Relaxed structures from a DFT study of interstitial H in amorphous In-Ga-Zn oxide (In:Ga:Zn = 1:2:1)

They can include metastable forms and reference structures, such as a clean host or a free molecule. Learned potentials proposed many of the starting structures, and made any amorphous part.

A periodic cell (Ga36HIn18O99Zn18, charge +1), relaxed in r2SCAN:
172
Lattice="12.9293 0 0 0 12.9293 0 0 0 12.9293" pbc="T T T"
In 5.56 4.983 0.119
Zn 12.454 7.332 0.23
In 9.395 5.699 0.542
O 6.399 11.218 0.493
Ga 4.905 12.453 0.482
O 4.331 7.485 0.559
Ga 2.444 10.934 0.569
Zn 6.712 2.191 0.782
In 5.27 9.348 0.783
Ga 8.048 12.016 0.838
O 0.806 4.103 0.87
O 11.418 8.934 0.958
O 0.627 0.609 1.096
O 3.604 4.808 1.066
Ga 11.979 1.526 1.31
O 10.266 0.939 1.359
O 9.107 7.595 1.398
O 0.974 7.772 1.35
O 5.36 0.942 1.519
In 2.665 6.731 1.605
O 4.055 11.011 1.575
O 1.182 10.823 1.876
O 6.065 4.602 2.137
O 7.544 2.241 2.547
O 9.159 4.914 2.478
Ga 10.398 8.675 2.511
Zn 0.364 9.155 2.532
Zn 7.728 8.108 2.621
O 5.947 8.714 2.636
Ga 0.748 12.482 2.595
O 7.929 12.488 2.64
Ga 0.828 3.611 2.674
O 8.918 9.776 2.778
Zn 9.222 1.189 2.925
O 12.315 2.46 2.869
Ga 7.62 4.05 2.957
In 4.163 4.259 3.136
Ga 6.133 0.962 3.239
O 2.466 2.894 3.167
O 11.051 7.113 3.406
Zn 3.63 11.49 3.408
O 3.303 6.197 3.515
O 12.136 12.75 3.511
O 0.419 5.07 3.641
O 11.69 9.583 3.686
O 2.189 12.826 3.694
O 4.903 2.386 3.882
Ga 9.658 6.011 3.882
Ga 8.392 11.113 3.866
Ga 3.228 1.445 4.146
O 4.768 12.847 4.148
O 0.927 8.11 4.246
O 8.388 7.267 4.309
Ga 5.6 9.307 4.333
Ga 11.852 1.517 4.551
O 10 1.721 4.597
O 3.915 10.002 4.593
O 6.781 10.677 4.717
O 7.596 4.196 4.765
Ga 12.036 7.893 4.81
O 6.965 1.023 4.996
In 1.654 6.063 4.996
In 11.625 11.262 4.998
O 9.555 11.849 5.043
Zn 12.032 4.636 5.073
Zn 4.604 6.601 5.144
O 4.776 4.708 5.26
O 10.168 4.942 5.256
O 5.949 7.88 5.423
In 6.059 3.026 5.54
In 2.191 9.234 5.459
O 12.646 2.9 5.571
O 0.79 10.827 5.592
In 5.956 12.235 5.827
O 2.474 1.483 5.875
O 12.647 6.349 5.907
Zn 1.423 12.707 5.867
O 12.35 0.355 6.027
In 8.805 0.763 6.043
Ga 7.684 7.51 5.972
O 3.01 7.337 6.052
Ga 8.757 4.349 6.299
O 2.062 4.451 6.325
O 11.147 8.431 6.316
Ga 1.306 2.821 6.472
O 7.693 2.812 6.992
Zn 3.811 4.579 7.037
O 7.946 5.965 6.971
O 7.964 8.892 7.2
O 11.329 11.154 7.164
O 7.555 12.396 7.203
O 4.523 12.415 7.282
O 4.908 2.833 7.408
Ga 11.4 0.045 7.596
O 2.25 9.466 7.575
O 9.946 1.156 7.773
In 12.197 7.089 7.805
In 10.078 9.361 7.84
Zn 3.746 10.7 7.815
O 1.718 12.26 7.812
O 4.699 8.871 7.922
In 0.457 10.583 7.869
O 9.647 4.274 8.005
Ga 3.153 7.614 7.992
Ga 4.462 1.114 8.133
O 1.042 2.532 8.34
O 4.125 5.993 8.254
O 1.37 6.958 8.401
Ga 6.461 8.801 8.39
Ga 6.615 2.972 8.49
Ga 8.763 5.97 8.661
O 12.131 9.104 8.722
O 10.127 7.311 8.774
Ga 7.782 11.594 8.784
Ga 1.234 0.676 8.945
Ga 9.781 2.662 8.902
O 12.364 0.072 9.126
O 6.037 1.357 9.145
Zn 12.687 3.862 9.237
O 9.408 10.784 9.194
O 7.052 7.279 9.345
O 6.466 10.406 9.342
O 3.145 1.148 9.423
Zn 5.565 5.874 9.432
O 6.89 4.448 9.494
O 12.089 5.705 9.471
H 4.813 10.718 9.819
O 11.345 2.668 9.857
O 3.85 10.976 9.851
O 3.079 7.968 10.22
O 1.061 10.431 10.195
O 8.504 2.457 10.286
Zn 2.169 2.743 10.325
In 1.113 6.378 10.341
O 9.127 5.559 10.453
Ga 12.466 9.461 10.502
O 7.927 12.284 10.525
Ga 10.759 6.624 10.626
Ga 2.663 9.71 10.606
Ga 12.034 1.156 10.724
O 0.963 1.105 10.847
Zn 3.636 12.779 10.784
O 0.962 4.246 10.872
Ga 9.755 11.588 10.899
In 6.875 1.142 11.018
Ga 7.96 4.168 11.191
O 12.541 7.746 11.184
O 10.519 0.279 11.263
O 4.954 5.89 11.274
In 7.585 7.528 11.355
O 11.179 10.388 11.361
Zn 6.681 10.87 11.371
O 9.624 7.974 11.555
O 5.368 12.721 11.587
Ga 3.767 7.179 11.742
O 6.271 9.005 11.892
O 2.954 2.72 12.108
O 6.426 3.168 12.08
O 2.203 6.168 12.172
In 9.691 1.819 12.437
Zn 12.342 4.15 12.357
O 3.035 9.64 12.392
O 11.844 2.289 12.503
O 7.451 5.798 12.494
O 11.308 5.816 12.46
Ga 10.187 9.386 12.615
O 9.039 10.884 12.643
Zn 1.849 1.239 12.704
O 9.112 3.76 12.665
Ga 2.289 4.313 12.711
O 2.985 12.535 12.671
O 7.887 0.756 12.887

A periodic cell (Ga36HIn18O99Zn18, charge +1), relaxed in HSE06:
172
Lattice="12.9293 0 0 0 12.9293 0 0 0 12.9293" pbc="T T T"
In 5.573 4.949 0.107
Zn 12.45 7.345 0.23
In 9.391 5.675 0.54
O 6.41 11.225 0.482
Ga 4.914 12.454 0.475
O 4.277 7.56 0.57
Ga 2.448 10.944 0.564
Zn 6.718 2.16 0.781
In 5.306 9.356 0.801
Ga 8.059 12.014 0.825
O 0.807 4.12 0.88
O 11.401 8.936 0.951
O 0.623 0.603 1.088
O 3.618 4.847 1.065
Ga 11.994 1.538 1.307
O 10.283 0.963 1.361
O 9.123 7.551 1.421
O 0.96 7.739 1.384
O 5.37 0.927 1.528
O 4.07 11.005 1.55
In 2.675 6.754 1.628
O 1.199 10.826 1.881
O 6.057 4.578 2.128
O 9.145 4.894 2.473
Ga 10.407 8.657 2.511
Zn 0.379 9.155 2.544
O 7.534 2.229 2.555
Zn 7.744 8.082 2.64
O 5.971 8.719 2.639
Ga 0.755 12.484 2.588
O 7.981 12.457 2.623
Ga 0.827 3.631 2.683
O 8.928 9.74 2.804
Zn 9.217 1.17 2.92
O 12.34 2.451 2.872
Ga 7.608 4.037 2.963
In 4.167 4.272 3.143
O 2.474 2.923 3.155
Ga 6.107 0.988 3.256
O 11.046 7.109 3.428
Zn 3.648 11.498 3.393
O 3.291 6.191 3.523
O 12.157 12.743 3.52
O 0.414 5.068 3.67
O 11.697 9.575 3.691
O 2.214 12.843 3.653
O 4.886 2.391 3.901
Ga 9.655 5.996 3.87
Ga 8.402 11.095 3.863
Ga 3.203 1.466 4.136
O 4.783 12.842 4.154
O 8.38 7.232 4.322
O 0.927 8.112 4.275
Ga 5.606 9.313 4.33
Ga 11.852 1.515 4.551
O 10.002 1.69 4.591
O 3.907 9.982 4.554
O 6.781 10.685 4.715
O 7.577 4.183 4.766
Ga 12.035 7.892 4.821
O 6.968 1.029 5.002
In 1.645 6.066 5.011
In 11.638 11.259 4.992
O 9.564 11.828 5.043
Zn 12.022 4.638 5.099
O 10.149 4.919 5.24
Zn 4.596 6.606 5.156
O 4.779 4.711 5.262
O 5.952 7.883 5.41
In 2.202 9.236 5.458
O 12.632 2.896 5.581
In 6.049 3.027 5.556
O 0.801 10.825 5.588
O 2.441 1.49 5.85
In 5.965 12.246 5.823
O 12.644 6.35 5.929
Zn 1.412 12.71 5.874
O 12.346 0.354 6.02
In 8.811 0.736 6.027
Ga 7.678 7.507 5.976
O 3.001 7.336 6.06
Ga 8.741 4.353 6.297
O 2.059 4.45 6.322
O 11.145 8.424 6.326
Ga 1.294 2.828 6.473
O 7.676 2.831 6.999
Zn 3.809 4.575 7.039
O 7.949 5.97 6.98
O 7.965 8.881 7.207
O 11.351 11.152 7.157
O 7.558 12.39 7.198
O 4.534 12.418 7.275
O 4.906 2.819 7.41
Ga 11.404 0.041 7.587
O 2.264 9.479 7.56
O 9.946 1.152 7.745
In 12.203 7.101 7.814
In 10.086 9.361 7.837
Zn 3.778 10.689 7.824
O 1.696 12.272 7.815
O 4.709 8.863 7.92
In 0.472 10.58 7.858
O 9.642 4.274 7.996
Ga 3.156 7.612 7.998
Ga 4.465 1.109 8.142
O 1.04 2.54 8.338
O 4.117 5.989 8.262
O 1.368 6.982 8.426
Ga 6.466 8.795 8.4
Ga 6.619 2.966 8.506
Ga 8.789 5.975 8.649
O 12.134 9.108 8.707
O 10.129 7.321 8.778
Ga 7.785 11.583 8.776
Ga 1.228 0.689 8.943
Ga 9.77 2.654 8.876
O 12.355 0.101 9.119
O 6.028 1.357 9.155
Zn 12.666 3.868 9.243
O 9.418 10.791 9.176
O 6.473 10.401 9.345
O 3.142 1.146 9.423
O 7.038 7.284 9.362
O 6.851 4.438 9.519
O 12.079 5.723 9.469
Zn 5.548 5.878 9.458
O 11.322 2.67 9.845
H 4.808 10.711 9.839
O 3.855 10.975 9.859
O 8.47 2.459 10.234
O 3.094 7.981 10.224
O 1.048 10.427 10.154
Zn 2.154 2.752 10.33
In 1.099 6.377 10.344
O 9.116 5.565 10.441
Ga 12.463 9.46 10.484
O 7.935 12.275 10.514
Ga 10.749 6.626 10.632
Ga 2.644 9.714 10.59
Ga 12.025 1.169 10.711
O 0.953 1.114 10.84
Zn 3.651 12.784 10.786
O 0.939 4.259 10.858
Ga 9.762 11.595 10.887
In 6.892 1.13 11.008
Ga 7.958 4.158 11.17
O 12.541 7.754 11.183
O 10.518 0.287 11.264
O 4.968 5.932 11.316
O 11.176 10.384 11.343
In 7.581 7.505 11.358
Zn 6.706 10.852 11.371
O 9.61 7.973 11.557
O 5.378 12.74 11.593
Ga 3.75 7.197 11.76
O 6.312 8.997 11.931
O 2.932 2.747 12.113
O 6.433 3.157 12.09
O 2.199 6.166 12.153
Zn 12.351 4.159 12.357
O 2.957 9.652 12.371
In 9.707 1.816 12.452
O 11.846 2.297 12.503
O 7.459 5.782 12.495
O 11.293 5.82 12.459
O 9.124 3.749 12.626
Ga 10.19 9.389 12.598
O 9.049 10.887 12.631
Zn 1.846 1.237 12.695
Ga 2.294 4.334 12.734
O 2.997 12.546 12.676
O 7.906 0.753 12.873

A periodic cell (Ga36HIn18O99Zn18, charge +1), relaxed in r2SCAN:
172
Lattice="12.9293 0 0 0 12.9293 0 0 0 12.9293" pbc="T T T"
In 5.579 4.987 0.11
Zn 12.443 7.348 0.242
O 6.393 11.222 0.346
In 9.391 5.721 0.458
Ga 4.792 12.583 0.484
O 4.29 7.477 0.609
In 5.132 9.368 0.714
Ga 2.419 10.995 0.65
Zn 6.685 2.187 0.756
Ga 8.104 12.042 0.841
O 0.816 4.089 0.907
O 11.437 8.96 0.954
O 0.627 0.59 1.144
O 3.626 4.81 1.101
O 9.159 7.654 1.322
O 10.279 0.919 1.426
Ga 11.992 1.52 1.374
O 0.954 7.747 1.393
O 5.371 0.961 1.583
O 4.102 11.1 1.581
In 2.639 6.702 1.652
O 1.224 10.83 1.997
O 6.093 4.617 2.132
O 9.202 4.87 2.373
O 7.553 2.231 2.522
Zn 7.745 8.136 2.504
Ga 10.453 8.703 2.524
O 5.997 8.836 2.546
Zn 0.433 9.139 2.588
O 7.924 12.442 2.629
Ga 0.867 3.609 2.711
Ga 0.758 12.499 2.663
O 12.348 2.464 2.918
Ga 7.652 4.042 2.925
O 8.953 9.734 2.885
Zn 9.202 1.18 2.971
O 2.506 2.902 3.205
In 4.206 4.282 3.173
Ga 6.128 1.005 3.29
O 11.083 7.129 3.399
Zn 3.649 11.519 3.446
O 3.344 6.224 3.557
O 12.136 12.754 3.554
O 0.486 5.094 3.652
O 11.751 9.583 3.701
Ga 9.718 5.961 3.768
O 2.198 12.845 3.756
O 4.929 2.425 3.944
Ga 8.405 11.116 3.905
O 8.318 7.104 4.109
Ga 3.256 1.465 4.213
O 4.758 12.882 4.215
O 0.996 8.119 4.313
Ga 5.646 9.337 4.279
O 3.931 9.953 4.513
Ga 11.86 1.526 4.592
O 10.013 1.745 4.614
O 7.66 4.146 4.733
O 6.776 10.72 4.741
Ga 12.088 7.881 4.816
O 6.991 1.03 4.997
In 1.707 6.08 5.043
In 11.646 11.248 5.018
Zn 12.078 4.648 5.06
O 9.584 11.873 5.05
O 10.211 4.948 5.184
Zn 4.641 6.643 5.169
O 4.84 4.764 5.295
O 5.995 7.941 5.448
In 2.273 9.247 5.535
O 12.644 2.915 5.602
In 6.105 3.062 5.595
O 0.835 10.814 5.654
Ga 7.767 7.386 5.795
O 2.469 1.493 5.925
O 12.681 6.339 5.916
In 5.973 12.27 5.898
Zn 1.422 12.72 5.879
O 12.387 0.362 6.055
In 8.823 0.798 6.063
O 3.079 7.354 6.145
Ga 8.831 4.329 6.256
O 2.096 4.447 6.318
O 11.203 8.442 6.303
Ga 1.303 2.84 6.499
O 7.974 5.92 6.9
O 7.764 2.802 6.99
O 8.136 8.775 6.967
Zn 3.841 4.552 7.068
O 11.37 11.146 7.167
O 7.592 12.465 7.218
O 4.512 12.548 7.311
O 4.952 2.887 7.403
Ga 11.423 0.029 7.613
O 2.408 9.543 7.646
O 10.01 1.179 7.761
In 12.185 7.058 7.807
In 10.103 9.346 7.821
In 0.462 10.524 7.886
O 1.693 12.264 7.872
O 9.722 4.294 7.952
Zn 3.415 11.161 8.042
Ga 3.159 7.565 8.098
Ga 6.649 8.63 8.08
Ga 4.471 1.25 8.16
O 1.008 2.548 8.352
O 3.942 5.849 8.434
O 1.345 7.037 8.431
O 4.843 8.47 8.423
Ga 6.842 2.936 8.601
Ga 8.743 5.965 8.647
O 12.121 9.073 8.718
O 10.145 7.289 8.755
Ga 7.842 11.602 8.78
Ga 9.837 2.691 8.862
O 6.601 10.288 8.867
Ga 1.214 0.721 8.987
O 12.36 0.092 9.156
O 6.02 1.4 9.171
O 9.474 10.791 9.163
Zn 12.684 3.847 9.281
O 7.214 7.225 9.258
O 3.118 1.185 9.429
Zn 5.543 5.915 9.392
O 6.909 4.544 9.453
O 12.113 5.692 9.478
O 11.315 2.683 9.937
O 8.365 2.511 10.04
O 3.732 10.957 9.996
Zn 5.224 9.692 10.068
O 0.916 10.465 10.227
Zn 2.2 2.765 10.366
O 9.193 5.495 10.422
In 1.112 6.384 10.364
O 2.938 8.014 10.353
Ga 12.353 9.446 10.508
O 7.958 12.297 10.473
Ga 10.756 6.599 10.607
Ga 2.49 9.769 10.727
Ga 12.005 1.142 10.758
Zn 3.631 12.766 10.78
O 0.937 1.137 10.879
O 0.964 4.244 10.895
Ga 9.685 11.575 10.928
In 6.909 1.068 10.999
Ga 7.951 4.183 11.139
O 12.5 7.737 11.191
O 10.494 0.274 11.319
O 5 5.959 11.28
In 7.509 7.572 11.3
O 11.082 10.352 11.385
O 9.559 7.948 11.538
O 5.242 0.122 11.707
O 5.95 8.915 11.702
Ga 3.752 7.17 11.779
O 6.448 3.207 12.073
O 2.955 2.719 12.157
O 2.202 6.143 12.209
H 6.566 11.11 12.322
Zn 12.355 4.143 12.385
In 9.72 1.813 12.529
O 7.46 5.849 12.463
O 11.321 5.81 12.467
O 2.958 9.66 12.505
O 11.854 2.283 12.573
O 9.117 3.743 12.577
Zn 1.803 1.266 12.725
Ga 10.121 9.328 12.658
O 9.038 10.869 12.719
O 2.911 12.557 12.708
Ga 2.3 4.309 12.757
O 7.901 0.761 12.893

A periodic cell (Ga36HIn18O99Zn18, charge +1), relaxed in HSE06:
172
Lattice="12.9293 0 0 0 12.9293 0 0 0 12.9293" pbc="T T T"
In 5.593 4.965 0.11
Zn 12.435 7.359 0.244
O 6.407 11.216 0.352
In 9.388 5.695 0.469
Ga 4.804 12.578 0.486
O 4.24 7.521 0.621
Ga 2.425 11.007 0.648
In 5.141 9.368 0.725
Zn 6.701 2.159 0.756
Ga 8.117 12.04 0.819
O 0.82 4.105 0.919
O 11.41 8.96 0.95
O 0.619 0.588 1.134
O 3.634 4.838 1.103
O 10.293 0.952 1.418
Ga 12.004 1.54 1.363
O 9.162 7.589 1.366
O 0.942 7.727 1.416
O 5.387 0.944 1.59
O 4.11 11.095 1.569
In 2.634 6.712 1.671
O 1.227 10.835 1.988
O 6.085 4.607 2.133
O 9.189 4.847 2.381
O 7.543 2.225 2.534
Zn 7.743 8.103 2.53
Ga 10.443 8.675 2.521
O 6 8.83 2.542
Zn 0.434 9.143 2.596
O 7.984 12.416 2.605
Ga 0.866 3.623 2.722
Ga 0.753 12.501 2.652
O 12.371 2.452 2.919
Ga 7.638 4.033 2.938
O 8.949 9.697 2.902
Zn 9.2 1.163 2.958
O 2.512 2.922 3.198
In 4.205 4.294 3.179
Ga 6.103 1.036 3.306
O 11.076 7.12 3.42
Zn 3.654 11.528 3.44
O 3.322 6.215 3.562
O 12.145 12.744 3.559
O 0.477 5.089 3.678
O 11.743 9.571 3.703
O 2.203 12.857 3.724
Ga 9.71 5.949 3.765
Ga 8.409 11.098 3.893
O 4.915 2.435 3.957
O 8.313 7.078 4.132
Ga 3.237 1.476 4.204
O 4.751 12.895 4.219
O 0.99 8.122 4.333
Ga 5.643 9.342 4.269
O 3.922 9.946 4.494
Ga 11.856 1.523 4.589
O 10.011 1.711 4.608
O 7.638 4.139 4.743
O 6.764 10.734 4.72
Ga 12.082 7.88 4.825
O 6.985 1.032 5.001
In 11.647 11.243 5.008
O 9.583 11.847 5.049
Zn 12.065 4.65 5.086
In 1.694 6.081 5.055
O 10.192 4.928 5.178
Zn 4.628 6.646 5.174
O 4.836 4.766 5.292
O 5.992 7.941 5.421
In 2.279 9.247 5.53
O 12.632 2.91 5.608
In 6.092 3.067 5.608
O 0.839 10.81 5.644
Ga 7.752 7.387 5.805
O 2.44 1.496 5.901
O 12.678 6.342 5.937
In 5.969 12.277 5.885
Zn 1.407 12.72 5.872
O 12.381 0.362 6.046
In 8.821 0.769 6.046
O 3.066 7.355 6.147
Ga 8.812 4.337 6.262
O 2.087 4.447 6.317
O 11.201 8.432 6.315
Ga 1.293 2.842 6.495
O 7.973 5.93 6.915
O 7.745 2.813 6.997
O 8.129 8.766 6.982
Zn 3.834 4.549 7.067
O 11.388 11.145 7.152
O 7.585 12.445 7.201
O 4.527 12.551 7.309
O 4.936 2.876 7.396
Ga 11.424 0.026 7.6
O 2.409 9.552 7.625
O 10.002 1.169 7.736
In 12.196 7.071 7.817
In 10.112 9.344 7.817
In 0.471 10.523 7.864
O 1.687 12.265 7.865
O 9.706 4.293 7.952
Ga 3.171 7.566 8.098
Ga 6.665 8.625 8.117
Zn 3.411 11.172 8.05
Ga 4.477 1.247 8.166
O 1.016 2.55 8.349
O 3.962 5.859 8.421
O 4.851 8.485 8.414
O 1.355 7.049 8.455
Ga 6.85 2.938 8.613
Ga 8.755 5.979 8.65
O 12.133 9.08 8.702
Ga 9.827 2.68 8.84
O 10.148 7.303 8.764
Ga 7.852 11.592 8.766
O 6.64 10.264 8.929
Ga 1.218 0.726 8.976
O 12.361 0.112 9.137
O 9.492 10.801 9.137
O 6.013 1.417 9.184
Zn 12.672 3.855 9.281
O 7.212 7.22 9.287
O 3.121 1.175 9.429
Zn 5.534 5.906 9.429
O 6.89 4.531 9.482
O 12.107 5.711 9.474
O 11.306 2.677 9.908
O 8.361 2.511 10.025
O 3.742 10.956 9.997
Zn 5.223 9.673 10.085
O 0.925 10.457 10.2
Zn 2.185 2.769 10.367
O 9.19 5.506 10.42
In 1.1 6.384 10.367
O 2.964 8.025 10.365
O 7.996 12.328 10.434
Ga 12.367 9.446 10.487
Ga 10.75 6.606 10.615
Ga 12.007 1.153 10.736
Ga 2.493 9.774 10.72
Zn 3.657 12.766 10.784
O 0.934 1.139 10.866
O 0.946 4.255 10.879
Ga 9.704 11.594 10.901
In 6.923 1.06 10.988
Ga 7.955 4.183 11.134
O 12.5 7.745 11.189
O 10.513 0.283 11.32
O 4.99 5.964 11.318
In 7.518 7.569 11.319
O 11.099 10.364 11.354
O 9.553 7.964 11.55
O 5.269 0.115 11.715
O 5.971 8.914 11.732
Ga 3.732 7.168 11.8
O 6.458 3.205 12.09
O 2.933 2.738 12.157
O 2.187 6.137 12.197
H 6.567 11.087 12.333
Zn 12.368 4.16 12.385
In 9.738 1.815 12.525
O 7.465 5.844 12.466
O 11.307 5.818 12.467
O 2.933 9.681 12.495
O 11.859 2.301 12.565
O 9.126 3.736 12.558
Ga 10.144 9.36 12.625
Zn 1.799 1.259 12.712
O 9.054 10.885 12.687
O 2.93 12.569 12.716
Ga 2.306 4.321 12.779
O 7.922 0.76 12.875

A periodic cell (Ga36HIn18O99Zn18, charge -1), relaxed in r2SCAN:
172
Lattice="12.9293 0 0 0 12.9293 0 0 0 12.9293" pbc="T T T"
O 7.404 6.201 0.024
In 5.616 5.169 0.224
Zn 12.464 7.412 0.277
Ga 2.414 10.843 0.529
Ga 4.904 12.379 0.501
In 9.376 5.74 0.58
O 4.363 7.504 0.615
Zn 6.641 2.236 0.737
O 6.383 11.199 0.674
O 0.809 4.247 0.835
In 5.374 9.344 0.835
Ga 8.012 12.001 0.809
O 0.597 0.634 1.017
O 11.474 9.026 0.982
O 3.672 4.8 1.085
O 10.274 0.999 1.338
Ga 11.984 1.597 1.252
O 9.279 7.668 1.427
O 5.338 0.937 1.462
O 0.962 7.681 1.497
O 4.012 10.893 1.518
In 2.699 6.72 1.604
O 1.161 10.822 1.856
O 6.085 4.594 2.222
O 7.516 2.23 2.503
O 9.224 4.881 2.501
Ga 0.796 12.515 2.511
Ga 0.748 3.74 2.643
Zn 7.839 8.091 2.597
Ga 10.499 8.709 2.555
Zn 0.465 9.157 2.615
O 7.971 12.492 2.639
O 6.057 8.674 2.653
O 12.319 2.498 2.818
O 8.998 9.773 2.847
Zn 9.212 1.198 2.896
Ga 7.667 4.028 2.968
O 2.407 3.019 3.087
Ga 6.157 0.867 3.183
In 4.196 4.239 3.163
Zn 3.68 11.447 3.365
O 2.357 12.889 3.422
O 3.33 6.176 3.529
O 11.112 7.136 3.466
O 12.236 12.779 3.506
O 0.335 5.113 3.702
O 11.764 9.595 3.751
O 4.802 2.25 3.885
Ga 9.767 5.971 3.903
Ga 8.444 11.124 3.887
Ga 3.044 1.563 4.048
O 5.058 12.549 4.024
O 8.41 7.157 4.257
O 0.996 8.15 4.319
Ga 5.68 9.292 4.334
Ga 11.874 1.519 4.508
O 10.024 1.745 4.547
O 3.962 9.922 4.518
O 7.63 4.089 4.775
O 6.924 10.565 4.826
Ga 12.095 7.91 4.874
O 6.991 1.025 4.968
In 1.673 6.064 4.987
In 11.7 11.296 5.007
O 9.626 11.891 5.035
Zn 4.623 6.565 5.166
Zn 12.071 4.638 5.306
O 4.836 4.657 5.26
O 10.179 4.942 5.343
O 5.979 7.836 5.405
In 6.054 2.925 5.503
O 12.688 2.857 5.517
In 2.297 9.236 5.532
O 0.892 10.845 5.563
O 2.371 1.437 5.773
In 6.025 12.184 5.831
O 12.711 6.4 5.933
Ga 7.723 7.445 5.904
O 12.31 0.337 6.02
In 8.84 0.804 6.011
Zn 1.415 12.689 5.956
O 3.04 7.285 6.091
O 2.131 4.364 6.195
Ga 8.723 4.335 6.33
O 11.121 8.336 6.364
Ga 1.281 2.805 6.527
O 7.834 5.912 6.943
O 7.682 2.759 6.999
Zn 3.82 4.501 7.019
O 8.034 8.813 7.118
O 11.426 11.096 7.169
O 7.621 12.439 7.176
O 4.55 12.329 7.275
O 4.885 2.712 7.374
H 12.446 4.565 7.582
O 2.323 9.444 7.638
Ga 11.403 12.925 7.608
O 9.972 1.164 7.762
O 1.691 12.228 7.841
In 12.167 6.953 7.876
O 4.742 8.729 7.897
In 10.111 9.29 7.875
In 0.498 10.501 7.915
Ga 3.126 7.541 8.043
Zn 3.976 10.575 8.047
O 9.505 4.291 8.097
Ga 4.446 1.001 8.17
Ga 6.522 8.727 8.247
O 4.053 5.872 8.295
O 1.181 2.427 8.351
O 1.349 6.895 8.434
Ga 6.554 2.901 8.453
Ga 8.566 5.985 8.68
Ga 7.92 11.579 8.723
O 9.962 7.26 8.786
O 12.129 8.997 8.786
Ga 9.77 2.649 8.902
Ga 1.246 0.623 8.988
O 12.335 0.124 9.141
Zn 12.534 4.069 9.08
O 6.582 10.372 9.063
O 9.545 10.809 9.144
O 6.014 1.31 9.18
O 7.028 7.237 9.294
Zn 5.506 5.838 9.433
O 3.161 1.065 9.474
O 6.794 4.375 9.464
O 11.972 5.992 9.791
O 11.326 2.759 9.857
O 3.883 10.897 9.994
O 1.008 10.515 10.122
Zn 2.034 2.806 10.244
O 3.087 7.969 10.169
O 8.485 2.404 10.308
In 1.116 6.459 10.424
O 8.02 12.271 10.428
O 8.841 5.606 10.551
Ga 12.479 9.472 10.553
Ga 2.586 9.716 10.553
Ga 12.007 1.232 10.703
Ga 10.485 6.647 10.667
O 0.839 4.309 10.757
Zn 5.789 10.709 10.808
Zn 3.565 12.658 10.787
O 0.929 1.121 10.859
Ga 9.755 11.589 10.933
In 6.906 0.958 10.989
Ga 7.881 4.046 11.135
O 10.534 0.306 11.297
O 5.234 6.19 11.314
In 7.374 7.513 11.367
O 0.075 7.991 11.441
O 11.136 10.345 11.376
O 9.483 8.032 11.555
O 5.36 12.579 11.577
Ga 3.851 7.341 11.742
O 5.979 9.025 11.768
O 2.886 2.751 12.021
O 6.36 3.347 12.124
O 2.391 6.125 12.123
Zn 12.353 4.269 12.253
In 9.669 1.865 12.435
O 2.827 9.491 12.357
O 11.806 2.41 12.487
O 11.244 5.924 12.479
Zn 1.865 1.22 12.644
O 9.013 3.81 12.655
Ga 2.354 4.324 12.739
Ga 10.151 9.373 12.681
O 9.1 10.928 12.71
O 2.969 12.487 12.691
O 7.852 0.778 12.874
